Relaxed surfaces of Lu3C (P-3m1)

Miller indices refer to the conventional cell with roughly a = 3.5 Å, c = 17.2 Å. A slab's termination, or an adsorbate's site, needn't be the most stable one. Unless it was free, the lattice is the bulk crystal's, which may come from another functional.

A (0001) slab (2 C and 6 Lu atoms, net moment 0.6 μB), relaxed in r2SCAN+D4:
8
Lattice="3.4865 0 0 -1.7433 3.0194 0 0 0 29.3535" pbc="T T F"
Lu 0 2.013 7.66
C 1.743 1.006 8.916
Lu 0 0 10.257
Lu 1.743 1.006 13.301
Lu 0 2.013 16.052
Lu 0 0 19.096
C 0 2.013 20.437
Lu 1.743 1.006 21.693

A (10-10) slab (8 C and 24 Lu atoms, net moment 7.9 μB), relaxed in r2SCAN+D4:
32
Lattice="3.4865 0 0 0 17.3037 0 0 0 27.3176" pbc="T T F"
Lu 0 13.033 7.736
Lu 1.743 1.541 8.694
C 1.743 14.167 8.702
Lu 1.743 10.033 8.767
Lu 0 15.619 9.578
C 0 2.717 9.664
Lu 0 7.273 9.757
Lu 1.743 4.097 10.578
Lu 1.743 13.054 10.73
Lu 0 1.51 11.658
Lu 0 9.994 11.704
C 0 14.397 11.676
C 1.743 2.865 12.622
Lu 1.743 7.228 12.625
Lu 1.743 15.714 12.664
Lu 0 4.163 13.606
Lu 0 13.14 13.712
Lu 1.743 1.59 14.654
Lu 1.743 10.076 14.693
C 1.743 14.439 14.695
C 0 2.907 15.642
Lu 0 7.31 15.614
Lu 0 15.794 15.66
Lu 1.743 4.25 16.587
Lu 1.743 13.207 16.74
Lu 0 10.031 17.561
Lu 0 1.685 17.739
C 0 14.587 17.654
C 1.743 3.136 18.616
Lu 1.743 7.271 18.55
Lu 1.743 15.762 18.624
Lu 0 4.271 19.582

A (01-11) slab (8 C and 24 Lu atoms, net moment 4.7 μB), relaxed in r2SCAN+D4:
32
Lattice="3.4865 0 0 -1.7433 17.5652 0 0 0 28.6688" pbc="T T F"
Lu 0 12.962 7.75
C 1.743 14.256 8.535
Lu 0 15.768 9.233
Lu 1.743 10.082 9.272
Lu 1.743 1.704 10.577
Lu 0 7.556 10.725
Lu 1.743 13.4 10.704
C 0 3.021 11.387
C 0 14.877 11.414
Lu 1.743 4.536 12.04
Lu 0 10.546 12.174
Lu 1.743 16.373 12.162
Lu 0 2.198 13.548
Lu 1.743 7.983 13.566
Lu 0 13.994 13.639
C 1.743 3.692 14.289
C 1.743 15.43 14.38
Lu 0 5.129 15.03
Lu 1.743 11.14 15.103
Lu 0 16.924 15.121
Lu 1.743 2.75 16.507
Lu 0 8.576 16.495
Lu 1.743 14.587 16.629
C 0 4.245 17.255
C 0 16.102 17.282
Lu 0 11.566 17.944
Lu 1.743 5.722 17.965
Lu 1.743 17.419 18.092
Lu 0 3.355 19.436
Lu 1.743 9.04 19.397
C 1.743 4.866 20.133
Lu 0 6.16 20.919

A (01-13) slab (8 C and 24 Lu atoms, net moment 4.8 μB), relaxed in r2SCAN+D4:
32
Lattice="3.4865 0 0 -1.7433 19.5312 0 0 0 25.4337" pbc="T T F"
Lu 1.743 9.498 7.858
Lu 1.743 13.052 8.029
C 0 14.532 8.444
Lu 1.743 16.177 8.627
Lu 0 0.448 8.893
C 1.743 1.97 9.244
Lu 0 3.589 9.425
Lu 0 7.393 9.851
Lu 0 10.789 10.347
Lu 0 14.4 10.756
C 1.743 16.031 10.981
Lu 0 17.667 11.237
Lu 1.743 1.821 11.558
C 0 3.467 11.785
Lu 1.743 5.084 12.049
Lu 1.743 8.764 12.422
Lu 1.743 12.167 13.012
Lu 1.743 15.847 13.385
C 0 17.465 13.648
Lu 1.743 19.111 13.876
Lu 0 3.265 14.196
C 1.743 4.9 14.453
Lu 0 6.532 14.677
Lu 0 10.143 15.087
Lu 0 13.538 15.583
Lu 0 17.342 16.008
C 1.743 18.962 16.19
Lu 1.743 0.953 16.541
Lu 1.743 4.755 16.807
C 0 6.399 16.99
Lu 1.743 7.879 17.405
Lu 1.743 11.433 17.575

A (0 1 -1 12) slab (16 C and 48 Lu atoms, net moment 7 μB), relaxed in r2SCAN+D4 with the first 32 atoms held:
64
Lattice="3.4865 0 0 0 40.1527 0 0 0 28.8431" pbc="T T F"
Lu 0 31.064 11.934
Lu 1.743 25.4 12.115
Lu 1.743 5.23 12.312
C 0 15.286 12.274
Lu 0 39.655 12.628
C 1.743 29.599 12.665
Lu 0 19.485 12.825
Lu 1.743 13.821 13.006
Lu 1.743 33.788 13.235
Lu 0 28.125 13.416
Lu 0 7.955 13.613
C 1.743 18.011 13.575
Lu 1.743 2.227 13.929
C 0 32.324 13.967
Lu 1.743 22.209 14.126
Lu 0 16.546 14.307
Lu 0 36.513 14.536
Lu 1.743 30.85 14.717
Lu 1.743 10.679 14.914
C 0 20.735 14.877
Lu 0 4.952 15.23
C 1.743 35.048 15.268
Lu 0 24.934 15.427
Lu 1.743 19.271 15.608
Lu 1.743 39.237 15.838
Lu 0 33.574 16.018
Lu 0 13.404 16.216
C 1.743 23.46 16.178
Lu 1.743 7.676 16.531
C 0 37.773 16.569
Lu 1.743 27.659 16.728
Lu 0 21.995 16.909
Lu 0 8.454 7.775
C 1.743 7.06 8.583
Lu 0 37.31 8.596
Lu 1.743 11.249 8.937
Lu 0 5.599 9.14
C 0 9.82 9.675
Lu 1.743 39.977 9.742
Lu 0 14.015 10.221
Lu 0 34.394 10.222
Lu 1.743 8.351 10.526
Lu 1.743 28.268 10.706
C 1.743 12.567 10.938
Lu 0 2.578 11.083
Lu 1.743 36.999 11.345
Lu 1.743 16.741 11.535
C 0 26.843 11.497
Lu 0 11.101 11.725
Lu 0 1.816 17.115
Lu 1.743 36.312 17.3
Lu 1.743 16.017 17.358
C 0 26.213 17.353
Lu 0 10.365 17.799
C 1.743 0.356 17.902
Lu 1.743 24.794 18.136
Lu 1.743 4.575 18.322
Lu 0 39.054 18.621
Lu 1.743 13.044 18.994
C 0 3.101 19.169
Lu 0 7.324 19.713
Lu 1.743 1.672 19.902
C 1.743 5.862 20.27
Lu 0 4.465 21.073

A (01-18) slab (12 C and 36 Lu atoms, net moment 5.5 μB), relaxed in r2SCAN+D4 with the first 26 atoms held:
48
Lattice="3.4865 0 0 0 29.7135 0 0 0 29.644" pbc="T T F"
Lu 0 12.541 12.081
Lu 0 27.249 12.288
Lu 1.743 3.419 12.717
C 1.743 25.679 12.751
Lu 1.743 18.148 12.895
Lu 0 24.097 13.232
Lu 0 9.113 13.41
C 0 16.566 13.376
Lu 1.743 14.995 13.839
Lu 1.743 29.704 14.046
Lu 0 5.873 14.476
C 0 28.134 14.51
Lu 0 20.603 14.653
Lu 1.743 26.551 14.991
C 1.743 19.02 15.134
Lu 1.743 11.567 15.168
Lu 0 17.45 15.598
Lu 0 2.445 15.805
Lu 1.743 8.328 16.234
C 1.743 0.875 16.268
Lu 1.743 23.057 16.412
Lu 0 29.006 16.749
Lu 0 14.022 16.927
C 0 21.475 16.892
Lu 1.743 19.905 17.356
Lu 1.743 4.9 17.563
Lu 0 10.646 7.737
C 1.743 9.139 8.294
Lu 0 7.606 8.61
Lu 1.743 13.197 9.371
C 0 11.66 9.845
Lu 0 4.33 10.038
Lu 1.743 10.067 10.428
Lu 0 15.681 11.138
Lu 0 1.042 11.168
C 1.743 14.126 11.577
Lu 1.743 6.701 11.662
Lu 0 10.74 17.982
C 0 3.314 18.067
Lu 1.743 1.759 18.506
Lu 1.743 16.399 18.476
Lu 0 7.373 19.216
Lu 1.743 13.11 19.606
C 1.743 5.78 19.799
Lu 0 4.244 20.273
Lu 1.743 9.834 21.034
C 0 8.301 21.35
Lu 1.743 6.794 21.907

A (01-15) slab (10 C and 30 Lu atoms, net moment 1.6 μB), relaxed in r2SCAN+D4:
40
Lattice="3.4865 0 0 -1.7433 22.9639 0 0 0 26.0353" pbc="T T F"
Lu 0 13.053 7.732
Lu 0 9.888 7.864
C 1.743 11.438 7.92
Lu 0 6.332 8.491
Lu 0 2.855 8.868
Lu 1.743 22.063 9.164
Lu 1.743 18.888 9.312
C 0 20.428 9.338
Lu 1.743 15.161 9.926
C 0 13.522 10.017
Lu 1.743 11.858 10.212
Lu 1.743 8.281 10.608
Lu 1.743 4.845 10.897
Lu 1.743 1.143 11.377
C 1.743 22.45 11.488
Lu 0 20.809 11.629
Lu 0 17.154 12.172
C 1.743 15.495 12.283
Lu 0 13.872 12.409
Lu 0 10.193 12.916
Lu 0 6.816 13.12
Lu 0 3.136 13.627
C 1.743 1.514 13.752
Lu 1.743 22.819 13.864
Lu 1.743 19.164 14.407
C 0 17.523 14.548
Lu 1.743 15.866 14.658
Lu 1.743 12.164 15.138
Lu 1.743 8.728 15.427
Lu 1.743 5.15 15.824
C 0 3.487 16.018
Lu 1.743 1.847 16.109
C 1.743 19.545 16.698
Lu 0 21.085 16.723
Lu 0 17.91 16.872
Lu 0 14.154 17.167
Lu 0 10.677 17.544
C 1.743 5.57 18.115
Lu 0 7.12 18.171
Lu 0 3.956 18.303

A (0 1 -1 12) slab (16 C and 48 Lu atoms, net moment 6 μB), relaxed in r2SCAN+D4 with the first 36 atoms held:
64
Lattice="3.4865 0 0 0 40.1527 0 0 0 29.3561" pbc="T T F"
Lu 0 31.064 11.934
Lu 1.743 25.4 12.115
Lu 1.743 5.23 12.312
C 0 15.286 12.274
Lu 0 39.655 12.628
C 1.743 29.599 12.665
Lu 0 19.485 12.825
Lu 1.743 13.821 13.006
Lu 1.743 33.788 13.235
Lu 0 28.125 13.416
Lu 0 7.955 13.613
C 1.743 18.011 13.575
Lu 1.743 2.227 13.929
C 0 32.324 13.967
Lu 1.743 22.209 14.126
Lu 0 16.546 14.307
Lu 0 36.513 14.536
Lu 1.743 30.85 14.717
Lu 1.743 10.679 14.914
C 0 20.735 14.877
Lu 0 4.952 15.23
C 1.743 35.048 15.268
Lu 0 24.934 15.427
Lu 1.743 19.271 15.608
Lu 1.743 39.237 15.838
Lu 0 33.574 16.018
Lu 0 13.404 16.216
C 1.743 23.46 16.178
Lu 1.743 7.676 16.531
C 0 37.773 16.569
Lu 1.743 27.659 16.728
Lu 0 21.995 16.909
Lu 0 1.809 17.139
Lu 1.743 36.299 17.32
Lu 1.743 16.129 17.517
C 0 26.185 17.479
Lu 0 8.457 7.764
C 1.743 7.068 8.587
Lu 1.743 11.269 8.936
Lu 0 5.621 9.165
C 0 9.836 9.658
Lu 0 14.022 10.222
Lu 1.743 8.362 10.515
Lu 1.743 28.259 10.704
C 1.743 12.575 10.94
Lu 0 2.612 11.112
Lu 1.743 16.746 11.532
C 0 26.845 11.492
Lu 0 11.109 11.722
Lu 0 10.364 17.781
C 1.743 0.338 17.908
Lu 1.743 24.775 18.194
Lu 1.743 4.574 18.336
Lu 0 39.042 18.623
Lu 0 18.8 18.797
Lu 1.743 13.086 19.087
C 0 3.095 19.195
Lu 0 7.339 19.704
Lu 1.743 1.66 19.916
Lu 1.743 21.403 19.923
C 1.743 5.879 20.265
Lu 0 15.86 20.399
Lu 0 4.485 21.085
Lu 1.743 18.507 21.554

A (0 1 -1 11) slab (16 C and 48 Lu atoms, net moment 6.1 μB), relaxed in r2SCAN+D4 with the first 36 atoms held:
64
Lattice="3.4865 0 0 -1.7433 37.4507 0 0 0 30.0818" pbc="T T F"
C 0 27.19 11.997
Lu 1.743 5.526 12.192
Lu 1.743 37.242 12.309
C 0 15.578 12.504
Lu 1.743 25.691 12.696
Lu 0 31.357 12.712
Lu 1.743 14.088 13.184
Lu 0 19.754 13.2
C 1.743 29.868 13.392
Lu 0 8.204 13.588
Lu 1.743 2.469 13.704
C 1.743 18.255 13.899
Lu 0 28.369 14.091
Lu 1.743 34.035 14.107
Lu 0 16.766 14.579
Lu 1.743 22.432 14.595
C 0 32.546 14.788
Lu 1.743 10.882 14.983
Lu 0 5.147 15.099
C 0 20.933 15.294
Lu 1.743 31.047 15.486
Lu 0 36.713 15.503
Lu 1.743 19.444 15.974
Lu 0 25.11 15.991
C 1.743 35.224 16.183
Lu 0 13.56 16.378
Lu 1.743 7.824 16.494
C 1.743 23.611 16.689
Lu 0 1.94 16.898
Lu 0 33.725 16.881
Lu 0 22.122 17.369
Lu 1.743 27.788 17.386
C 1.743 0.451 17.578
Lu 1.743 16.237 17.773
Lu 0 10.502 17.889
C 0 26.289 18.084
Lu 0 8.904 7.774
Lu 1.743 35.059 8.204
C 1.743 7.486 8.534
Lu 0 6.005 9.041
Lu 1.743 11.659 9.029
Lu 1.743 0.233 9.438
C 0 10.204 9.722
Lu 1.743 32.085 9.731
Lu 0 14.376 10.408
Lu 1.743 8.71 10.52
Lu 0 2.924 10.874
Lu 0 34.647 10.937
C 1.743 12.904 11.079
Lu 1.743 28.626 11.331
Lu 0 11.414 11.811
Lu 1.743 17.058 11.815
Lu 1.743 4.611 18.272
Lu 1.743 36.418 18.265
Lu 1.743 24.872 18.73
C 0 3.118 19.007
Lu 1.743 13.084 19.183
Lu 0 7.304 19.57
Lu 1.743 1.647 19.672
C 1.743 5.812 20.365
Lu 1.743 9.995 21.026
Lu 0 4.355 21.054
C 0 8.524 21.554
Lu 1.743 7.107 22.315

A (01-17) slab (12 C and 36 Lu atoms, net moment 0.7 μB), relaxed in r2SCAN+D4 with the first 26 atoms held:
48
Lattice="3.4865 0 0 -1.7433 27.3156 0 0 0 29.3484" pbc="T T F"
C 1.743 14.571 11.823
C 0 23.706 11.787
Lu 1.743 3.83 12.233
Lu 0 12.974 12.185
Lu 1.743 22.096 12.165
Lu 1.743 0.323 13.338
Lu 0 9.468 13.29
Lu 1.743 18.517 13.358
C 0 16.907 13.736
C 1.743 26.042 13.7
Lu 0 6.166 14.145
Lu 1.743 15.311 14.098
Lu 0 24.432 14.078
Lu 1.743 11.804 15.203
Lu 0 2.66 15.251
Lu 0 20.854 15.271
C 1.743 1.063 15.612
C 1.743 19.244 15.649
Lu 0 17.647 16.01
Lu 1.743 26.769 15.99
Lu 1.743 8.503 16.058
Lu 0 14.14 17.116
Lu 1.743 4.996 17.164
Lu 1.743 23.19 17.184
C 0 3.399 17.525
C 0 21.58 17.561
Lu 0 11.346 7.719
C 1.743 9.806 8.187
Lu 0 8.259 8.412
Lu 1.743 13.803 9.537
Lu 0 4.899 9.613
C 0 12.229 9.888
Lu 1.743 10.603 10.373
Lu 0 1.543 10.533
Lu 1.743 7.165 11.395
Lu 1.743 25.242 11.414
Lu 0 16.17 11.468
Lu 1.743 1.8 17.881
Lu 1.743 20.044 17.934
Lu 0 10.806 17.953
Lu 1.743 16.427 18.816
Lu 0 7.368 18.976
C 1.743 5.742 19.46
Lu 1.743 13.072 19.735
Lu 0 4.168 19.811
Lu 1.743 9.711 20.937
C 0 8.164 21.161
Lu 1.743 6.625 21.629

A (01-16) slab (10 C and 30 Lu atoms, net moment 3.6 μB), relaxed in r2SCAN+D4 with the first 16 atoms held:
40
Lattice="3.4865 0 0 0 25.0524 0 0 0 26.8364" pbc="T T F"
Lu 1.743 4.297 11.633
Lu 0 16.672 11.791
C 1.743 15.038 12.045
Lu 0 13.419 12.283
Lu 1.743 0.717 12.467
C 0 24.149 12.706
Lu 1.743 22.515 12.96
Lu 0 9.838 13.118
Lu 0 6.481 13.718
Lu 1.743 18.856 13.877
C 0 17.222 14.13
Lu 1.743 15.602 14.369
Lu 0 2.9 14.553
C 1.743 1.28 14.792
Lu 0 24.699 15.045
Lu 1.743 12.021 15.203
Lu 0 12.167 7.719
C 1.743 10.599 8.054
Lu 0 9.035 8.159
Lu 0 5.574 9.112
Lu 1.743 14.469 9.704
Lu 0 2.142 9.774
C 0 12.877 9.945
Lu 1.743 11.212 10.301
Lu 0 23.55 10.416
C 1.743 21.907 10.733
Lu 0 20.371 10.824
Lu 1.743 7.697 11.049
Lu 1.743 8.622 15.787
Lu 0 21 16.012
C 1.743 19.464 16.104
Lu 0 17.821 16.42
Lu 1.743 5.106 16.535
C 0 3.442 16.891
Lu 1.743 1.85 17.133
Lu 0 14.177 17.063
Lu 0 10.745 17.725
Lu 0 7.283 18.678
C 1.743 5.719 18.782
Lu 0 4.151 19.118

A (0 1 -1 10) slab (14 C and 42 Lu atoms, net moment 2.8 μB), relaxed in r2SCAN+D4 with the first 30 atoms held:
56
Lattice="3.4865 0 0 0 34.8009 0 0 0 28.5622" pbc="T T F"
Lu 1.743 31.228 11.934
Lu 1.743 7.984 12.01
Lu 1.743 19.615 11.957
Lu 0 13.719 12.124
Lu 0 2.088 12.178
Lu 0 25.275 12.2
C 1.743 0.572 12.797
C 1.743 23.75 12.838
Lu 0 33.848 13.436
Lu 0 10.603 13.512
Lu 0 22.234 13.458
Lu 1.743 16.338 13.625
Lu 1.743 4.707 13.679
Lu 1.743 27.895 13.701
C 0 3.192 14.299
C 0 26.369 14.34
Lu 1.743 1.666 14.937
Lu 1.743 13.223 15.013
Lu 1.743 24.854 14.959
Lu 0 18.958 15.127
Lu 0 7.327 15.18
Lu 0 30.515 15.203
C 1.743 5.812 15.8
C 1.743 28.989 15.841
Lu 0 4.286 16.438
Lu 0 15.843 16.514
Lu 0 27.474 16.461
Lu 1.743 21.578 16.628
Lu 1.743 9.947 16.682
Lu 1.743 33.134 16.704
Lu 1.743 5.953 7.826
Lu 1.743 17.257 7.826
C 0 15.807 8.544
Lu 1.743 14.314 8.995
Lu 1.743 2.906 9.231
Lu 0 8.531 9.159
Lu 0 19.981 9.199
C 1.743 18.499 9.812
Lu 0 5.431 10.535
Lu 0 16.96 10.568
Lu 1.743 11.166 10.705
Lu 1.743 22.641 10.696
Lu 1.743 34.214 10.73
C 0 21.144 11.298
C 0 32.715 11.43
C 0 31.65 17.216
C 0 8.422 17.341
Lu 1.743 6.92 17.939
Lu 1.743 18.365 17.904
Lu 1.743 30.171 17.892
Lu 0 12.59 18.082
C 1.743 11.054 18.831
Lu 0 9.568 19.441
Lu 1.743 15.221 19.627
C 0 13.736 20.1
Lu 1.743 12.289 20.821

A (10-13) slab (8 C and 24 Lu atoms, net moment 2.7 μB), relaxed in r2SCAN+D4 with the first 18 atoms held:
32
Lattice="3.4865 0 0 1.7433 19.5312 0 0 0 30.7024" pbc="T T F"
Lu 3.487 11.61 12.066
Lu 3.487 17.677 12.97
Lu 3.487 0.919 13.286
C 1.743 12.288 13.557
Lu 1.743 4.112 13.821
Lu 3.487 7.018 14.206
C 1.743 18.373 14.47
Lu 1.743 10.21 14.741
Lu 3.487 12.983 15.057
Lu 1.743 16.277 15.645
Lu 3.487 19.05 15.961
C 3.487 10.887 16.232
Lu 3.487 2.711 16.496
Lu 1.743 5.617 16.881
C 3.487 16.973 17.145
Lu 3.487 8.81 17.416
Lu 1.743 11.583 17.732
Lu 1.743 17.65 18.636
Lu 1.743 1.186 7.789
C 3.487 1.634 9.169
Lu 1.743 19.096 10.286
Lu 1.743 2.351 10.699
Lu 3.487 5.519 11.274
Lu 1.743 8.423 11.617
C 1.743 0.23 11.774
C 1.743 9.499 18.928
Lu 1.743 1.306 19.085
Lu 3.487 4.21 19.428
Lu 1.743 7.377 20.003
Lu 3.487 10.164 20.416
C 3.487 8.095 21.533
Lu 1.743 8.543 22.913

A (0 1 -1 10) slab (14 C and 42 Lu atoms, net moment 5.9 μB), relaxed in r2SCAN+D4:
56
Lattice="3.4865 0 0 0 34.8009 0 0 0 25.6357" pbc="T T F"
Lu 1.743 5.992 7.819
Lu 1.743 17.27 7.849
Lu 1.743 28.922 7.815
C 0 27.482 8.522
C 0 15.828 8.553
Lu 1.743 14.325 8.989
Lu 1.743 25.996 9.016
Lu 0 8.587 9.094
Lu 0 19.979 9.202
Lu 0 31.629 9.176
Lu 1.743 2.98 9.252
C 1.743 18.488 9.841
C 1.743 30.152 9.803
Lu 0 5.512 10.54
Lu 0 16.972 10.593
Lu 0 28.619 10.559
Lu 1.743 11.214 10.682
Lu 1.743 22.671 10.69
Lu 1.743 34.332 10.685
C 0 32.797 11.243
C 0 21.136 11.276
Lu 1.743 8.076 11.92
Lu 1.743 31.276 11.928
Lu 1.743 19.625 11.968
Lu 0 13.725 12.138
Lu 0 2.111 12.191
Lu 0 25.272 12.195
C 1.743 0.574 12.818
C 1.743 23.748 12.818
Lu 0 22.211 13.445
Lu 0 33.851 13.441
Lu 0 10.597 13.498
Lu 1.743 4.697 13.668
Lu 1.743 16.246 13.716
Lu 1.743 27.847 13.707
C 0 3.186 14.36
C 0 26.326 14.393
Lu 1.743 1.651 14.946
Lu 0 7.35 15.042
Lu 1.743 13.108 14.954
Lu 1.743 24.791 14.951
Lu 0 18.81 15.095
Lu 0 30.504 15.077
C 1.743 5.834 15.795
C 1.743 28.971 15.833
Lu 0 4.343 16.434
Lu 1.743 21.342 16.384
Lu 0 15.735 16.542
Lu 0 27.494 16.46
Lu 1.743 9.997 16.646
Lu 1.743 33.127 16.62
C 0 8.494 17.083
C 0 31.641 17.114
Lu 1.743 7.052 17.787
Lu 1.743 18.33 17.817
Lu 1.743 30.201 17.82

A (02-21) slab (14 C and 42 Lu atoms, net moment 6.3 μB), relaxed in r2SCAN+D4:
56
Lattice="3.4865 0 0 -1.7433 34.7389 0 0 0 28.046" pbc="T T F"
Lu 0 13.066 7.755
C 1.743 14.302 8.627
Lu 1.743 10.092 9.035
Lu 1.743 30.516 9.299
Lu 0 15.75 9.444
Lu 1.743 1.645 9.7
C 0 31.724 10.173
Lu 0 7.461 10.255
Lu 0 27.639 10.516
C 0 2.906 10.558
Lu 1.743 13.27 10.716
Lu 1.743 33.243 10.912
Lu 0 19.112 11.084
Lu 1.743 4.358 11.358
C 0 14.686 11.543
Lu 1.743 24.95 11.731
Lu 0 10.296 11.953
C 1.743 20.357 11.997
Lu 0 30.798 12.298
Lu 1.743 16.114 12.414
Lu 0 1.871 12.644
Lu 0 21.824 12.75
Lu 1.743 7.624 13.127
C 1.743 32.212 13.111
C 1.743 3.29 13.5
Lu 1.743 27.865 13.47
Lu 0 13.616 13.679
Lu 0 33.64 13.954
Lu 1.743 19.387 14.092
Lu 0 4.672 14.367
C 1.743 14.998 14.546
Lu 0 25.162 14.576
Lu 1.743 10.664 14.919
C 0 20.815 14.935
Lu 1.743 31.203 15.296
Lu 0 16.417 15.402
Lu 1.743 2.174 15.632
Lu 1.743 22.229 15.748
C 0 32.67 16.049
Lu 0 7.992 16.093
Lu 0 28.077 16.315
C 0 3.602 16.503
Lu 1.743 13.93 16.688
Lu 1.743 33.914 16.962
Lu 0 19.784 17.134
Lu 1.743 5.018 17.33
C 0 15.382 17.488
Lu 1.743 25.388 17.53
Lu 0 10.827 17.791
C 1.743 21.302 17.873
Lu 1.743 16.643 18.346
Lu 0 2.538 18.602
Lu 0 22.511 18.747
Lu 1.743 8.196 19.011
C 1.743 3.986 19.419
Lu 0 5.222 20.291

A (02-21) slab (14 C and 42 Lu atoms, net moment 9.2 μB), relaxed in r2SCAN+D4:
56
Lattice="3.4865 0 0 1.7433 34.7389 0 0 0 26.4978" pbc="T T F"
Lu 3.487 12.238 7.152
C 1.743 13.433 8.056
Lu 1.743 9.244 8.296
Lu 1.743 0.925 8.58
Lu 3.487 29.662 8.654
Lu 3.487 14.88 8.917
Lu 3.487 6.572 9.419
C 3.487 2.074 9.493
C 1.743 30.829 9.572
Lu 1.743 26.719 9.778
Lu 1.743 12.36 10.12
Lu 1.743 18.246 10.061
Lu 1.743 3.479 10.423
Lu 3.487 32.304 10.392
Lu 3.487 23.992 10.892
C 3.487 13.745 10.998
C 3.487 19.448 11.007
Lu 3.487 9.34 11.217
Lu 3.487 0.894 11.543
Lu 1.743 29.803 11.656
Lu 1.743 20.864 11.847
Lu 1.743 15.132 11.934
Lu 1.743 6.622 12.299
C 1.743 2.286 12.466
C 3.487 31.16 12.524
Lu 3.487 26.836 12.749
Lu 3.487 12.586 13.084
Lu 3.487 18.355 13.067
Lu 3.487 3.602 13.413
Lu 1.743 32.573 13.431
Lu 1.743 24.091 13.749
C 1.743 13.903 14.031
C 1.743 19.767 13.974
Lu 1.743 9.566 14.199
Lu 1.743 1.057 14.564
Lu 3.487 30.064 14.651
Lu 3.487 21.124 14.842
Lu 3.487 15.294 14.954
Lu 3.487 6.848 15.28
C 3.487 2.444 15.5
C 1.743 31.48 15.491
Lu 1.743 26.935 15.606
Lu 1.743 12.709 16.075
Lu 1.743 18.623 16.106
Lu 1.743 3.828 16.378
Lu 3.487 32.682 16.436
Lu 3.487 24.208 16.719
C 3.487 20.098 16.926
C 3.487 14.115 17.005
Lu 3.487 9.616 17.079
Lu 3.487 1.308 17.581
Lu 1.743 21.265 17.844
Lu 1.743 15.263 17.918
Lu 1.743 6.945 18.201
C 1.743 2.756 18.442
Lu 3.487 3.95 19.345

A (1 0 -1 13) slab (18 C and 54 Lu atoms, net moment 7.4 μB), relaxed in r2SCAN+D4 with the first 43 atoms held:
72
Lattice="3.4865 0 0 1.7433 42.8971 0 0 0 30.2645" pbc="T T F"
Lu 3.487 5.286 12.142
C 3.487 22.888 12.149
Lu 3.487 40.496 12.169
C 3.487 7.649 12.512
Lu 3.487 25.251 12.519
Lu 1.743 32.938 12.492
Lu 3.487 10.02 12.901
Lu 1.743 17.754 12.978
Lu 1.743 2.523 13.36
C 1.743 20.125 13.367
Lu 1.743 37.733 13.387
C 1.743 4.886 13.73
Lu 1.743 22.488 13.737
Lu 3.487 30.176 13.71
Lu 1.743 7.257 14.119
Lu 3.487 14.991 14.196
C 3.487 17.362 14.585
Lu 3.487 34.97 14.605
Lu 1.743 42.658 14.578
C 3.487 2.123 14.948
Lu 1.743 27.413 14.928
Lu 3.487 19.725 14.955
Lu 3.487 4.495 15.337
Lu 1.743 12.228 15.414
C 1.743 14.599 15.803
Lu 1.743 32.207 15.823
Lu 3.487 39.895 15.796
Lu 3.487 24.65 16.146
Lu 1.743 16.962 16.172
C 3.487 42.258 16.166
Lu 1.743 1.732 16.555
Lu 3.487 9.465 16.632
C 3.487 11.837 17.021
Lu 3.487 29.444 17.041
Lu 1.743 37.132 17.014
Lu 3.487 14.199 17.39
Lu 1.743 21.887 17.364
C 1.743 39.495 17.384
Lu 1.743 6.702 17.85
Lu 1.743 41.866 17.773
C 1.743 9.074 18.239
Lu 3.487 34.369 18.232
Lu 1.743 26.681 18.259
Lu 3.487 1.059 7.772
Lu 3.487 41.243 8.869
Lu 3.487 26.091 9.441
Lu 1.743 3.148 9.75
C 3.487 28.065 10.129
Lu 1.743 38.46 10.117
Lu 1.743 23.274 10.591
Lu 3.487 0.408 10.949
C 1.743 25.526 10.926
Lu 1.743 7.948 10.986
Lu 3.487 35.743 11.312
Lu 1.743 28.121 11.371
Lu 3.487 20.509 11.789
Lu 1.743 11.446 18.601
C 3.487 36.742 18.664
Lu 3.487 4.001 18.978
Lu 3.487 39.104 18.973
Lu 3.487 24.007 19.368
C 3.487 6.305 19.495
Lu 1.743 31.477 19.529
Lu 3.487 8.683 19.819
C 1.743 34.018 19.901
Lu 1.743 36.35 20.186
Lu 3.487 28.647 20.738
Lu 1.743 5.925 20.972
C 3.487 31.303 21.109
Lu 3.487 33.549 21.398
C 1.743 28.794 21.974
Lu 1.743 30.772 22.616

A (1 0 -1 12) slab (16 C and 48 Lu atoms, net moment 4.4 μB), relaxed in r2SCAN+D4 with the first 34 atoms held:
64
Lattice="3.4865 0 0 0 40.1527 0 0 0 29.3561" pbc="T T F"
Lu 0 5.648 12.013
C 0 8.02 12.311
Lu 1.743 38.117 12.273
Lu 1.743 18.135 12.47
Lu 0 10.402 12.628
C 1.743 20.517 12.787
Lu 0 30.573 12.825
Lu 1.743 22.89 13.085
Lu 1.743 2.923 13.314
C 1.743 5.296 13.612
Lu 0 35.392 13.574
Lu 0 15.41 13.771
Lu 1.743 7.678 13.929
C 0 17.792 14.088
Lu 1.743 27.848 14.126
Lu 0 20.165 14.386
Lu 0 0.198 14.616
C 0 2.571 14.913
Lu 1.743 32.668 14.875
Lu 1.743 12.685 15.073
Lu 0 4.953 15.23
C 1.743 15.067 15.389
Lu 0 25.124 15.427
Lu 1.743 17.44 15.687
Lu 1.743 37.626 15.917
Lu 0 29.943 16.177
C 1.743 39.999 16.214
Lu 0 9.961 16.374
Lu 1.743 2.229 16.531
C 0 12.343 16.691
Lu 1.743 22.399 16.728
Lu 0 14.716 16.988
Lu 0 34.902 17.218
Lu 1.743 27.218 17.478
Lu 0 1.298 7.77
Lu 0 26.355 8.606
Lu 1.743 38.769 8.949
C 0 28.347 9.209
Lu 1.743 3.444 9.682
Lu 1.743 23.609 9.897
C 1.743 25.864 10.129
Lu 0 36.028 10.257
Lu 1.743 28.512 10.442
Lu 1.743 8.27 10.776
Lu 0 0.749 10.976
Lu 0 20.849 11.213
C 0 23.189 11.414
Lu 1.743 33.267 11.496
Lu 0 25.736 11.711
Lu 1.743 7.238 17.597
C 0 37.284 17.575
Lu 0 39.655 17.813
C 1.743 9.579 17.996
Lu 1.743 11.993 18.279
Lu 1.743 32.049 18.598
Lu 0 24.575 18.665
C 1.743 34.597 18.889
Lu 1.743 36.938 19.111
Lu 0 9.274 19.524
Lu 0 29.262 19.892
C 0 31.924 20.184
Lu 0 34.178 20.405
C 1.743 29.445 21.124
Lu 1.743 31.44 21.706
